Relaxed point defects in SiZnP2 (Pna21)

Each is one defect in a periodic cell, named by the atoms that it adds and removes. Nearby atoms may have rearranged, and its site needn't be the most stable one. Unless it was free, the lattice is the bulk crystal's, which may come from another functional.

One P vacancy (P47Si24Zn24, charge -3), loosely relaxed in r2SCAN:
95
Lattice="6.4613 -7.596 0 -6.4613 -7.596 0 0 0 -18.5029" pbc="T T T"
Si -1.717 -12.349 -18.493
Zn -1.668 -8.558 -18.494
Zn 4.785 -8.548 -18.48
Si -4.939 -6.649 -18.482
Zn 1.568 -2.832 -18.498
P 1.527 -6.731 -16.262
P -1.71 -12.273 -16.224
P 1.648 -10.4 -16.154
P -4.926 -6.708 -16.214
P -1.706 -4.679 -16.239
P -1.591 -8.611 -16.137
P 4.863 -8.607 -16.111
P 1.648 -2.754 -16.142
Zn 0.538 -4.736 -15.472
Zn 0.524 -12.339 -15.376
Si -2.699 -10.429 -15.376
Si 3.758 -10.449 -15.374
Si 0.538 -8.576 -15.404
Zn 3.734 -6.643 -15.376
Si 0.53 -0.943 -15.369
Zn -2.688 -6.65 -15.342
P 0.55 -8.452 -13.188
P 0.644 -4.763 -13.171
P -2.654 -10.487 -13.132
P 3.784 -10.494 -13.127
P 0.577 -0.86 -13.119
P 0.64 -12.384 -13.028
P -2.513 -6.567 -13
P 3.828 -6.57 -13.033
Si -0.495 -14.216 -12.319
Zn -0.446 -10.397 -12.263
Zn -3.647 -8.507 -12.272
Zn 2.718 -8.545 -12.269
Si -3.672 -4.77 -12.305
Si 2.717 -4.71 -12.316
Zn -0.449 -2.859 -12.318
Si -0.333 -6.584 -12.229
P -0.518 -14.275 -10.07
P 2.491 -4.831 -10.084
P -3.62 -4.728 -10.055
P -0.421 -2.712 -9.973
P -0.45 -10.496 -9.912
P -3.506 -8.601 -9.928
P 2.691 -8.559 -9.925
Zn 0.048 -6.539 -9.856
Zn -1.712 -12.393 -9.307
Si 1.749 -10.505 -9.294
Si 4.879 -8.529 -9.307
Zn -4.734 -6.679 -9.282
Si 1.767 -2.836 -9.302
Si -1.292 -8.492 -9.21
Zn -1.383 -4.736 -9.232
P 1.745 -10.535 -6.999
P 4.952 -8.494 -7.015
P 1.556 -6.565 -7.027
P 1.753 -2.926 -7.012
P -1.635 -12.432 -6.899
P -1.503 -8.524 -6.928
P -4.831 -6.593 -6.881
P -1.616 -4.815 -6.854
Zn 2.698 -8.486 -6.26
Si -0.507 -14.254 -6.195
Zn -0.481 -10.485 -6.182
Zn -3.711 -8.565 -6.171
Si -0.494 -6.664 -6.159
Si -3.721 -4.753 -6.151
Si 2.681 -4.81 -6.197
Zn -0.471 -2.858 -6.22
P -0.503 -14.318 -3.919
P 2.652 -8.609 -3.854
P -0.502 -6.714 -3.886
P -3.756 -4.699 -3.884
P 2.709 -4.703 -3.918
P -0.573 -10.406 -3.805
P -3.805 -8.614 -3.801
P -0.576 -2.789 -3.835
Zn 0.507 -12.36 -3.065
Si -2.71 -10.465 -3.109
Si 3.751 -10.443 -3.12
Si 0.528 -8.557 -3.106
Zn -2.709 -6.652 -3.073
Zn 3.749 -6.655 -3.101
Zn 0.515 -4.746 -3.075
Si 0.522 -0.96 -3.097
P 3.764 -10.499 -0.854
P -2.702 -10.511 -0.845
P 0.532 -8.508 -0.845
P 0.519 -0.89 -0.833
P 0.423 -12.413 -0.711
P -2.803 -6.594 -0.712
P 3.658 -6.594 -0.733
P 0.43 -4.798 -0.715
Zn 1.576 -10.463 -0.001
Si 1.519 -6.655 -0.014
Si -1.716 -4.745 0

One P vacancy (P47Si24Zn24, charge +1), relaxed in r2SCAN:
95
Lattice="6.4613 -7.596 0 -6.4613 -7.596 0 0 0 -18.5029" pbc="T T T"
Si -5.059 -6.766 -18.39
P 1.462 -6.659 -16.257
P -1.8 -4.635 -16.263
P -1.77 -12.279 -16.248
P 1.622 -10.276 -16.177
P -1.659 -8.611 -16.162
P 4.838 -8.549 -16.192
P 1.582 -2.75 -16.163
Si 0.558 -0.803 -15.606
Si -2.775 -10.437 -15.4
Si 3.746 -10.367 -15.402
Si 0.479 -8.487 -15.41
Zn 3.678 -6.65 -15.415
Zn 0.441 -4.704 -15.417
Zn 0.327 -11.974 -15.295
Zn -2.428 -6.605 -15.278
P 0.549 -0.827 -13.293
P -2.718 -10.496 -13.152
P 3.761 -10.465 -13.159
P 0.507 -8.469 -13.156
P 0.615 -12.406 -13.067
P 3.812 -6.574 -13.072
P 0.586 -4.796 -13.069
P -2.644 -6.578 -12.996
Si -0.508 -14.248 -12.375
Zn -0.473 -2.805 -12.382
Zn -0.511 -10.436 -12.325
Zn -3.763 -8.55 -12.322
Zn 2.718 -8.523 -12.32
Si -0.495 -6.634 -12.311
Si -3.719 -4.709 -12.336
Si 2.716 -4.744 -12.342
P -0.485 -14.296 -10.117
P -0.487 -6.696 -10.066
P -3.725 -4.684 -10.088
P 2.735 -4.695 -10.09
P -0.392 -10.395 -9.977
P -3.629 -8.602 -9.974
P 2.836 -8.598 -9.974
P -0.393 -2.784 -10.016
Zn -1.524 -12.351 -9.257
Si -1.485 -8.554 -9.26
Si 4.983 -8.543 -9.272
Si 1.744 -2.851 -9.266
Si 1.749 -10.441 -9.249
Zn -4.756 -6.646 -9.25
Zn 1.709 -6.649 -9.236
Zn -1.524 -4.739 -9.25
P 1.761 -10.519 -6.98
P -1.47 -8.496 -6.989
P 4.991 -8.488 -7
P 1.763 -2.924 -6.999
P -1.58 -12.415 -6.886
P -4.816 -6.593 -6.883
P 1.64 -6.595 -6.873
P -1.583 -4.819 -6.88
Si -0.477 -14.246 -6.158
Zn -0.459 -10.462 -6.159
Zn -3.69 -8.549 -6.176
Zn 2.774 -8.547 -6.171
Si -0.486 -6.653 -6.151
Si -3.708 -4.767 -6.154
Si 2.751 -4.762 -6.165
Zn -0.457 -2.856 -6.182
P -0.498 -14.319 -3.895
P -0.525 -6.728 -3.888
P -3.733 -4.716 -3.891
P 2.721 -4.709 -3.911
P -0.567 -10.418 -3.793
P -3.807 -8.634 -3.817
P 2.658 -8.616 -3.816
P -0.581 -2.81 -3.825
Si -2.709 -10.47 -3.104
Si 3.748 -10.459 -3.115
Si 0.522 -8.564 -3.106
Zn 3.751 -6.66 -3.089
Zn 0.512 -4.761 -3.096
Si 0.521 -0.977 -3.111
Zn 0.533 -12.374 -3.045
Zn -2.747 -6.69 -3.049
P 3.708 -10.531 -0.864
P 0.487 -8.511 -0.852
P -2.743 -10.52 -0.849
P 0.465 -0.965 -0.85
P 3.607 -6.603 -0.734
P 0.362 -4.838 -0.74
P 0.398 -12.465 -0.637
P -2.916 -6.632 -0.643
Si -1.764 -12.359 -0.02
Zn 1.515 -10.463 -0.044
Zn -1.707 -8.561 -0.036
Zn 4.722 -8.574 -0.047
Si 1.469 -6.66 -0.024
Si -1.782 -4.777 -0.027
Zn 1.515 -2.903 -0.024

One P vacancy (P47Si24Zn24, charge -1), loosely relaxed in r2SCAN:
95
Lattice="6.4613 -7.596 0 -6.4613 -7.596 0 0 0 -18.5029" pbc="T T T"
Zn 1.536 -10.433 -18.476
Zn -1.689 -8.549 -18.491
Zn 4.764 -8.544 -18.492
Si -4.958 -6.644 -18.499
P -1.743 -4.64 -16.252
P -1.739 -12.251 -16.237
P -4.954 -6.677 -16.231
P 1.493 -6.685 -16.241
P 1.586 -10.322 -16.098
P -1.626 -8.584 -16.121
P 4.841 -8.584 -16.123
P 1.62 -2.73 -16.147
Zn 0.496 -4.696 -15.481
Zn 0.486 -12.308 -15.411
Si -2.729 -10.412 -15.385
Si 3.719 -10.409 -15.395
Zn -2.723 -6.614 -15.389
Zn 3.711 -6.624 -15.409
Si 0.51 -0.914 -15.397
Si 0.476 -8.485 -15.329
P 0.624 -4.707 -13.169
P 0.582 -12.354 -13.054
P -2.678 -10.456 -13.132
P 3.748 -10.467 -13.145
P 0.472 -8.346 -13.062
P 3.802 -6.551 -13.058
P 0.565 -0.821 -13.146
P -2.545 -6.518 -13.038
Si -0.522 -14.204 -12.355
Si -3.734 -4.748 -12.374
Si 2.704 -4.689 -12.354
Zn -0.475 -2.793 -12.382
Zn -0.472 -10.368 -12.273
Zn -3.66 -8.462 -12.298
Zn 2.691 -8.518 -12.339
Si -0.433 -6.397 -12.101
P -0.518 -14.315 -10.099
P -3.685 -4.776 -10.118
P 2.543 -4.816 -10.093
P 2.7 -8.614 -9.979
P -0.372 -2.733 -10.022
P -0.428 -10.481 -9.916
P -3.433 -8.593 -9.944
Zn 0.983 -6.861 -9.45
Zn -1.462 -4.717 -9.353
Zn -1.656 -12.414 -9.283
Si 1.738 -10.541 -9.284
Si 4.891 -8.54 -9.288
Zn -4.748 -6.741 -9.287
Si 1.817 -2.823 -9.289
Si -1.206 -8.476 -9.119
P 1.762 -10.577 -7.008
P 4.958 -8.522 -7.01
P 1.564 -6.63 -6.987
P 1.742 -2.945 -7.015
P -1.621 -12.464 -6.9
P -1.499 -8.586 -6.873
P -4.831 -6.636 -6.903
P -1.565 -4.914 -6.941
Si -0.496 -14.28 -6.177
Zn -0.453 -10.541 -6.151
Zn -3.724 -8.591 -6.152
Zn 2.723 -8.561 -6.225
Si -3.702 -4.811 -6.196
Si 2.701 -4.808 -6.205
Zn -0.488 -2.91 -6.22
Si -0.493 -6.735 -6.116
P -0.502 -14.327 -3.912
P -0.495 -6.726 -3.867
P -3.715 -4.718 -3.931
P 2.711 -4.722 -3.929
P -0.559 -10.423 -3.798
P -3.801 -8.629 -3.802
P 2.654 -8.618 -3.848
P -0.579 -2.805 -3.838
Zn 0.541 -12.375 -3.073
Si -2.702 -10.478 -3.113
Si 3.751 -10.456 -3.12
Si 0.532 -8.573 -3.091
Zn -2.71 -6.669 -3.069
Zn 3.747 -6.665 -3.083
Zn 0.519 -4.751 -3.07
Si 0.525 -0.971 -3.099
P -2.718 -10.507 -0.853
P 3.733 -10.497 -0.854
P 0.509 -8.492 -0.836
P 0.499 -0.893 -0.839
P 0.42 -12.399 -0.715
P -2.82 -6.589 -0.718
P 3.637 -6.587 -0.723
P 0.416 -4.79 -0.718
Si -1.729 -12.34 -0.002
Si 1.496 -6.643 -0.003
Si -1.734 -4.735 -0.012
Zn 1.552 -2.828 0

One P vacancy (P47Si24Zn24, charge -2, atomic moments summing to 0.4 μB), loosely relaxed in r2SCAN:
95
Lattice="6.4613 -7.596 0 -6.4613 -7.596 0 0 0 -18.5029" pbc="T T T"
Si -1.718 -12.347 -18.499
Zn 1.565 -10.454 -18.494
Zn -1.676 -8.555 -18.495
Zn 4.775 -8.546 -18.484
Si -4.944 -6.651 -18.487
Zn 1.564 -2.83 -18.501
P 1.514 -6.71 -16.258
P -1.713 -12.264 -16.23
P -4.929 -6.698 -16.216
P -1.719 -4.669 -16.242
P 1.635 -10.375 -16.136
P -1.602 -8.604 -16.133
P 4.859 -8.596 -16.114
P 1.642 -2.744 -16.143
Zn 0.521 -4.716 -15.478
Zn 0.516 -12.328 -15.389
Si -2.705 -10.426 -15.381
Si 3.753 -10.434 -15.382
Si 0.522 -8.548 -15.397
Zn 3.725 -6.632 -15.397
Si 0.527 -0.933 -15.377
Zn -2.69 -6.643 -15.347
P 0.538 -8.429 -13.169
P 0.647 -4.738 -13.173
P -2.651 -10.475 -13.133
P 3.788 -10.49 -13.133
P 3.827 -6.563 -13.05
P 0.584 -0.849 -13.124
P 0.63 -12.377 -13.034
P -2.498 -6.554 -12.994
Si -0.498 -14.215 -12.334
Zn -0.445 -10.388 -12.269
Zn -3.638 -8.494 -12.278
Zn 2.721 -8.544 -12.311
Si -3.681 -4.764 -12.328
Si 2.723 -4.701 -12.338
Zn -0.446 -2.835 -12.327
Si -0.321 -6.535 -12.207
P -0.523 -14.296 -10.083
P 2.497 -4.813 -10.093
P -3.638 -4.74 -10.076
P 2.652 -8.554 -9.958
P -0.424 -2.73 -9.977
P -0.449 -10.472 -9.914
P -3.489 -8.589 -9.929
Zn 0.404 -6.648 -9.818
Zn -1.695 -12.402 -9.296
Si 1.737 -10.507 -9.289
Si 4.853 -8.525 -9.299
Zn -4.747 -6.69 -9.276
Si 1.771 -2.82 -9.291
Si -1.278 -8.464 -9.159
Zn -1.399 -4.77 -9.242
P 1.74 -10.548 -7.002
P 4.942 -8.503 -7.011
P 1.548 -6.584 -7.033
P 1.739 -2.931 -7.009
P -1.637 -12.443 -6.899
P -1.508 -8.544 -6.896
P -4.839 -6.612 -6.885
P -1.605 -4.864 -6.863
Si -0.512 -14.263 -6.187
Zn -0.481 -10.507 -6.161
Zn -3.724 -8.576 -6.156
Zn 2.691 -8.507 -6.245
Si -3.73 -4.775 -6.164
Si 2.678 -4.811 -6.202
Zn -0.489 -2.877 -6.219
Si -0.487 -6.695 -6.129
P -0.507 -14.319 -3.915
P 2.647 -8.612 -3.85
P -0.499 -6.718 -3.87
P -3.743 -4.706 -3.899
P 2.708 -4.711 -3.923
P -0.572 -10.41 -3.796
P -3.809 -8.618 -3.797
P -0.578 -2.796 -3.835
Zn 0.515 -12.363 -3.066
Si -2.712 -10.47 -3.109
Si 3.75 -10.446 -3.12
Si 0.527 -8.563 -3.094
Zn -2.71 -6.659 -3.069
Zn 3.745 -6.66 -3.095
Zn 0.518 -4.746 -3.071
Si 0.518 -0.961 -3.096
P 3.754 -10.5 -0.854
P -2.707 -10.512 -0.847
P 0.524 -8.505 -0.838
P 0.509 -0.893 -0.833
P 0.426 -12.41 -0.711
P -2.808 -6.593 -0.713
P 3.651 -6.591 -0.731
P 0.428 -4.794 -0.715
Si 1.511 -6.651 -0.014
Si -1.72 -4.743 -0.004

One Zn vacancy (P48Si24Zn23, charge -2), loosely relaxed in r2SCAN:
95
Lattice="6.4613 -7.596 0 -6.4613 -7.596 0 0 0 -18.5029" pbc="T T T"
Si -1.739 -12.34 -18.495
Zn 1.531 -10.437 -18.487
Zn -1.702 -8.545 -18.484
Zn 4.761 -8.547 -18.478
Si -4.97 -6.645 -18.488
Si 1.488 -6.638 -18.481
Si -1.738 -4.742 -18.482
Zn 1.529 -2.843 -18.472
P -1.77 -12.274 -16.235
P -5.001 -6.714 -16.231
P 1.456 -6.699 -16.217
P -1.757 -4.674 -16.225
P 1.585 -10.379 -16.131
P -1.647 -8.614 -16.123
P 4.812 -8.618 -16.127
P 1.567 -2.777 -16.115
Zn 0.458 -12.336 -15.407
Si -2.77 -10.441 -15.386
Si 0.479 -8.558 -15.39
Zn 3.688 -6.661 -15.406
Zn -2.775 -6.647 -15.409
Si 3.701 -10.444 -15.342
Zn 0.454 -4.733 -15.305
Si 0.461 -0.946 -15.329
P 0.573 -12.419 -13.062
P -2.738 -10.521 -13.14
P 3.891 -10.548 -13.131
P 0.524 -8.489 -13.145
P -2.67 -6.605 -13.062
P 3.8 -6.596 -13.061
P 0.392 -1.015 -13.101
P 0.491 -4.692 -12.962
Si -0.505 -14.292 -12.378
Zn -3.831 -8.553 -12.372
Zn 2.777 -8.622 -12.373
Si -0.5 -6.613 -12.378
Si 2.643 -4.778 -12.368
Si -3.733 -4.714 -12.399
Zn -0.519 -10.456 -12.35
P -0.505 -14.302 -10.104
P -0.502 -6.702 -10.107
P -3.728 -4.693 -10.119
P 2.73 -4.686 -10.099
P -0.369 -2.769 -10.124
P -0.398 -10.386 -9.981
P -3.634 -8.615 -9.99
P 2.851 -8.607 -9.985
Zn -1.533 -12.351 -9.288
Si 1.755 -10.446 -9.29
Si 5.017 -8.596 -9.292
Si -1.496 -8.542 -9.285
Zn 1.705 -6.651 -9.29
Zn -4.76 -6.649 -9.294
Zn -1.494 -4.685 -9.332
Si 1.695 -2.851 -9.286
P 1.763 -10.513 -7.006
P -1.466 -8.478 -7.002
P 4.994 -8.481 -6.999
P 1.762 -2.917 -6.997
P -1.581 -12.408 -6.894
P -4.813 -6.581 -6.898
P 1.648 -6.582 -6.895
P -1.577 -4.804 -6.914
Si -0.476 -14.241 -6.167
Zn -0.457 -10.447 -6.183
Zn -3.687 -8.542 -6.186
Zn 2.776 -8.541 -6.186
Si -0.476 -6.634 -6.175
Si -3.7 -4.75 -6.176
Si 2.753 -4.747 -6.167
Zn -0.456 -2.848 -6.179
P -0.495 -14.303 -3.903
P -0.499 -6.702 -3.909
P -3.727 -4.688 -3.911
P 2.733 -4.69 -3.904
P -0.568 -10.378 -3.815
P -3.797 -8.605 -3.818
P 2.666 -8.607 -3.818
P -0.569 -2.785 -3.813
Zn 0.525 -12.338 -3.071
Si -2.701 -10.442 -3.092
Si 3.761 -10.444 -3.09
Si 0.532 -8.538 -3.092
Zn -2.708 -6.647 -3.068
Zn 3.755 -6.648 -3.067
Zn 0.524 -4.742 -3.068
Si 0.531 -0.948 -3.088
P -2.73 -10.501 -0.836
P 3.733 -10.502 -0.836
P 0.5 -8.483 -0.835
P 0.501 -0.892 -0.835
P 0.405 -12.399 -0.718
P -2.829 -6.583 -0.716
P 3.629 -6.587 -0.713
P 0.403 -4.8 -0.716

One Zn vacancy (P48Si24Zn23, charge -1, atomic moments summing to 0.5 μB), relaxed in r2SCAN:
95
Lattice="6.4613 -7.596 0 -6.4613 -7.596 0 0 0 -18.5029" pbc="T T T"
Zn 1.533 -10.442 -18.5
Zn -1.698 -8.545 -18.489
Zn 4.762 -8.544 -18.493
Si -4.971 -6.642 -18.498
Si 1.488 -6.639 -18.495
Zn 1.526 -2.842 -18.475
P -1.766 -12.276 -16.235
P -4.995 -6.712 -16.233
P 1.461 -6.701 -16.223
P -1.763 -4.682 -16.245
P 1.586 -10.387 -16.136
P -1.643 -8.609 -16.12
P 4.807 -8.606 -16.137
P 1.564 -2.77 -16.107
Zn 0.459 -12.341 -15.409
Si -2.767 -10.44 -15.395
Si 3.714 -10.443 -15.392
Si 0.486 -8.559 -15.397
Zn 3.685 -6.653 -15.402
Zn -2.776 -6.649 -15.404
Zn 0.446 -4.73 -15.359
Si 0.453 -0.938 -15.343
P 3.872 -10.524 -13.161
P 0.581 -12.393 -13.062
P -2.762 -10.509 -13.142
P 0.544 -8.519 -13.146
P -2.68 -6.636 -13.051
P 3.784 -6.556 -13.054
P 0.365 -0.997 -13.105
P 0.459 -4.748 -13.007
Si -0.502 -14.262 -12.372
Si -0.505 -6.661 -12.361
Si -3.71 -4.734 -12.383
Zn -0.535 -10.454 -12.332
Zn -3.851 -8.573 -12.328
Zn 2.799 -8.58 -12.336
Si 2.621 -4.742 -12.336
P -0.499 -14.295 -10.108
P -0.5 -6.704 -10.101
P -3.709 -4.69 -10.117
P 2.724 -4.682 -10.08
P -0.357 -2.778 -10.128
P -0.402 -10.392 -9.976
P -3.638 -8.619 -9.968
P 2.86 -8.608 -9.977
Zn -1.532 -12.354 -9.265
Si 1.755 -10.448 -9.286
Si 5.029 -8.595 -9.298
Si -1.493 -8.545 -9.272
Zn 1.707 -6.653 -9.274
Zn -4.755 -6.643 -9.29
Zn -1.482 -4.686 -9.312
Si 1.691 -2.85 -9.257
P 1.767 -10.516 -7.007
P -1.467 -8.48 -6.996
P 5.001 -8.483 -7.009
P 1.767 -2.918 -6.981
P -1.578 -12.406 -6.884
P -4.81 -6.584 -6.9
P 1.651 -6.582 -6.89
P -1.573 -4.802 -6.911
Si -0.472 -14.242 -6.168
Zn -0.452 -10.446 -6.177
Zn -3.687 -8.541 -6.175
Zn 2.78 -8.543 -6.191
Si -0.475 -6.634 -6.173
Si -3.697 -4.754 -6.174
Si 2.758 -4.75 -6.156
Zn -0.455 -2.848 -6.174
P -0.495 -14.305 -3.907
P -0.496 -6.704 -3.91
P -3.728 -4.687 -3.911
P 2.734 -4.69 -3.897
P -0.566 -10.38 -3.814
P -3.797 -8.606 -3.813
P 2.665 -8.607 -3.823
P -0.566 -2.786 -3.814
Zn 0.523 -12.34 -3.077
Si -2.699 -10.441 -3.092
Si 3.762 -10.443 -3.099
Si 0.532 -8.54 -3.095
Zn 3.755 -6.651 -3.075
Zn -2.707 -6.647 -3.079
Zn 0.524 -4.743 -3.072
Si 0.531 -0.948 -3.09
P -2.735 -10.496 -0.835
P 3.733 -10.499 -0.843
P 0.502 -8.486 -0.836
P 0.502 -0.892 -0.835
P 0.399 -12.399 -0.722
P -2.83 -6.592 -0.726
P 3.63 -6.588 -0.72
P 0.403 -4.798 -0.718
Si -1.745 -12.338 0.001
Si -1.744 -4.748 -0.003

One Si vacancy (P48Si23Zn24, charge -4), relaxed in r2SCAN:
95
Lattice="6.4613 -7.596 0 -6.4613 -7.596 0 0 0 -18.5029" pbc="T T T"
Si -1.735 -12.344 -18.475
Zn 1.558 -10.463 -18.49
Zn 4.767 -8.549 -18.467
Si -4.97 -6.657 -18.468
Si 1.503 -6.659 -18.456
Si -1.727 -4.753 -18.455
Zn 1.538 -2.855 -18.461
Zn -1.682 -8.55 -18.438
P -1.764 -12.265 -16.222
P 1.613 -10.414 -16.161
P -4.983 -6.719 -16.221
P 1.469 -6.747 -16.218
P -1.717 -4.707 -16.207
P -1.606 -8.593 -16.101
P 4.816 -8.619 -16.114
P 1.592 -2.798 -16.113
Zn 0.465 -12.339 -15.386
Si 3.721 -10.476 -15.379
Si -2.738 -10.396 -15.369
Zn 3.684 -6.652 -15.381
Si 0.481 -0.967 -15.378
Si 0.521 -8.615 -15.277
Zn -2.772 -6.65 -15.264
Zn 0.514 -4.77 -15.258
P 3.747 -10.526 -13.142
P -2.688 -10.424 -13.137
P 0.437 -8.281 -13.146
P 0.477 -0.904 -13.137
P 0.512 -12.338 -13.041
P -2.515 -6.516 -12.985
P 3.782 -6.548 -13.037
P 0.556 -4.987 -12.964
Zn 2.622 -8.555 -12.452
Si -0.539 -14.217 -12.4
Zn -0.445 -10.278 -12.401
Zn -3.717 -8.395 -12.396
Si -3.773 -4.839 -12.447
Si 2.63 -4.659 -12.433
Zn -0.434 -2.981 -12.401
P -0.547 -6.748 -10.253
P -0.521 -14.295 -10.121
P -3.745 -4.687 -10.146
P 2.713 -4.693 -10.132
P -0.418 -10.344 -9.987
P -3.612 -8.603 -9.985
P 2.815 -8.592 -10.022
P -0.412 -2.825 -9.988
Zn -1.549 -12.309 -9.321
Si 1.731 -10.448 -9.325
Si 4.955 -8.569 -9.326
Si -1.45 -8.448 -9.254
Zn -4.76 -6.65 -9.323
Zn 1.559 -6.648 -9.343
Zn -1.519 -4.866 -9.329
Si 1.743 -2.847 -9.311
P 1.762 -10.524 -7.021
P -1.491 -8.508 -6.956
P 4.991 -8.481 -7.024
P 1.762 -2.927 -7.01
P -1.591 -12.415 -6.902
P -4.817 -6.589 -6.906
P 1.641 -6.584 -6.908
P -1.592 -4.823 -6.897
Si -0.479 -14.242 -6.18
Zn -0.453 -10.458 -6.18
Zn -3.697 -8.552 -6.17
Zn 2.77 -8.544 -6.212
Si -0.485 -6.659 -6.171
Si -3.708 -4.756 -6.171
Si 2.742 -4.765 -6.169
Zn -0.461 -2.859 -6.212
P -0.497 -14.318 -3.912
P -0.494 -6.712 -3.903
P -3.73 -4.693 -3.904
P 2.737 -4.688 -3.902
P -0.561 -10.392 -3.807
P -3.798 -8.613 -3.803
P 2.666 -8.619 -3.826
P -0.563 -2.793 -3.83
Zn 0.524 -12.353 -3.066
Si 3.77 -10.452 -3.091
Si -2.693 -10.448 -3.075
Si 0.533 -8.549 -3.081
Zn -2.703 -6.65 -3.058
Zn 3.754 -6.654 -3.067
Zn 0.527 -4.75 -3.06
Si 0.53 -0.96 -3.081
P -2.717 -10.5 -0.825
P 3.758 -10.511 -0.842
P 0.518 -8.5 -0.831
P 0.506 -0.905 -0.829
P 0.406 -12.416 -0.72
P -2.823 -6.593 -0.705
P 3.639 -6.59 -0.717
P 0.412 -4.819 -0.71

One Si vacancy (P48Si23Zn24, charge -3, atomic moments summing to 0.5 μB), relaxed in r2SCAN:
95
Lattice="6.4613 -7.596 0 -6.4613 -7.596 0 0 0 -18.5029" pbc="T T T"
Si -1.731 -12.349 -18.485
Zn 1.564 -10.462 -18.498
Zn -1.677 -8.558 -18.475
Zn 4.772 -8.548 -18.473
Si -4.955 -6.655 -18.481
Si 1.505 -6.656 -18.468
Si -1.719 -4.751 -18.472
Zn 1.544 -2.853 -18.476
P -1.75 -12.277 -16.226
P 1.627 -10.41 -16.165
P -4.954 -6.71 -16.221
P 1.474 -6.741 -16.226
P -1.697 -4.684 -16.217
P -1.586 -8.614 -16.13
P 4.836 -8.611 -16.112
P 1.615 -2.789 -16.124
Zn 0.479 -12.336 -15.397
Si 3.73 -10.463 -15.382
Si -2.721 -10.411 -15.38
Zn 3.686 -6.654 -15.387
Si 0.508 -0.96 -15.387
Si 0.53 -8.612 -15.302
Zn -2.7 -6.654 -15.345
Zn 0.534 -4.75 -15.288
P 0.403 -8.284 -13.164
P -2.67 -10.486 -13.139
P 3.753 -10.488 -13.132
P 0.514 -0.889 -13.138
P 0.557 -12.363 -13.046
P -2.621 -6.582 -13.016
P 3.784 -6.555 -13.041
P 0.531 -4.944 -12.998
Si -0.528 -14.222 -12.379
Zn -0.413 -10.299 -12.395
Zn 2.601 -8.528 -12.409
Si -3.738 -4.778 -12.378
Si 2.61 -4.686 -12.417
Zn -0.426 -2.942 -12.388
Zn -3.706 -8.515 -12.323
P -0.605 -6.74 -10.27
P -0.528 -14.29 -10.109
P -3.749 -4.683 -10.105
P 2.694 -4.694 -10.126
P -0.43 -10.347 -9.986
P -3.631 -8.615 -9.952
P 2.794 -8.589 -10.007
P -0.433 -2.822 -9.986
Zn 1.532 -6.641 -9.364
Zn -1.564 -12.307 -9.31
Si 1.712 -10.44 -9.303
Si 4.942 -8.562 -9.314
Zn -4.771 -6.653 -9.303
Zn -1.525 -4.858 -9.295
Si 1.715 -2.856 -9.29
Si -1.468 -8.454 -9.244
P 1.754 -10.518 -7.01
P -1.494 -8.51 -6.953
P 4.986 -8.477 -7.02
P 1.754 -2.927 -7
P -1.596 -12.412 -6.9
P -4.819 -6.585 -6.896
P 1.628 -6.587 -6.922
P -1.596 -4.819 -6.884
Si -0.483 -14.239 -6.176
Zn -0.458 -10.46 -6.169
Zn -3.701 -8.551 -6.165
Zn 2.767 -8.538 -6.21
Si -0.489 -6.659 -6.17
Si 2.736 -4.769 -6.173
Si -3.714 -4.75 -6.164
Zn -0.465 -2.855 -6.205
P -0.499 -14.313 -3.91
P -0.495 -6.713 -3.906
P -3.73 -4.693 -3.899
P 2.733 -4.692 -3.907
P -0.564 -10.393 -3.804
P -3.801 -8.611 -3.802
P 2.663 -8.614 -3.828
P -0.563 -2.791 -3.829
Zn 0.523 -12.351 -3.067
Si -2.698 -10.451 -3.086
Si 3.77 -10.448 -3.097
Si 0.532 -8.548 -3.086
Zn -2.702 -6.651 -3.064
Zn 3.752 -6.654 -3.072
Zn 0.525 -4.75 -3.068
Si 0.527 -0.955 -3.084
P -2.716 -10.508 -0.836
P 3.762 -10.508 -0.845
P 0.526 -8.501 -0.836
P 0.511 -0.903 -0.83
P 0.411 -12.415 -0.719
P -2.813 -6.593 -0.711
P 3.642 -6.595 -0.721
P 0.419 -4.815 -0.718
